Relaxed crystal structures

LiSn2P2 (R-3m), relaxed in r2SCAN+rVV10:
{"group": "R-3m", "cell": {"a": 3.856, "c": 25.289}, "sites": [["Li", "3a", 0, 0, 0], ["Sn", "6c", 0, 0, 0.2158], ["P", "6c", 0, 0, 0.3989]]}

Li3Al2 (R-3m), relaxed in r2SCAN+rVV10:
{"group": "R-3m", "cell": {"a": 4.451, "c": 14.08}, "sites": [["Li", "3a", 0, 0, 0], ["Al", "6c", 0, 0, 0.1962], ["Li", "6c", 0, 0, 0.4031]]}

Li2InB2 (R-3m), relaxed in r2SCAN+rVV10:
{"group": "R-3m", "cell": {"a": 3.042, "c": 25.072}, "sites": [["In", "3a", 0, 0, 0], ["B", "6c", 0, 0, 0.1665], ["Li", "6c", 0, 0, 0.4414]]}

LiGe2P2 (R-3m), relaxed in r2SCAN+rVV10:
{"group": "R-3m", "cell": {"a": 3.59, "c": 24.516}, "sites": [["Li", "3a", 0, 0, 0], ["Ge", "6c", 0, 0, 0.2123], ["P", "6c", 0, 0, 0.4066]]}

Li3Si2 (R-3m), relaxed in r2SCAN+rVV10:
{"group": "R-3m", "cell": {"a": 4.353, "c": 13.193}, "sites": [["Li", "3a", 0, 0, 0], ["Si", "6c", 0, 0, 0.1945], ["Li", "6c", 0, 0, 0.4012]]}

LiSn2P2 (R-3m), relaxed in r2SCAN+rVV10:
{"group": "R-3m", "cell": {"a": 3.864, "c": 27.484}, "sites": [["Li", "3a", 0, 0, 0], ["Sn", "6c", 0, 0, 0.4412], ["P", "6c", 0, 0, 0.2731]]}

Li2TlB2 (R-3m), relaxed in r2SCAN+rVV10:
{"group": "R-3m", "cell": {"a": 3.085, "c": 24.965}, "sites": [["Tl", "3a", 0, 0, 0], ["B", "6c", 0, 0, 0.1666], ["Li", "6c", 0, 0, 0.4426]]}
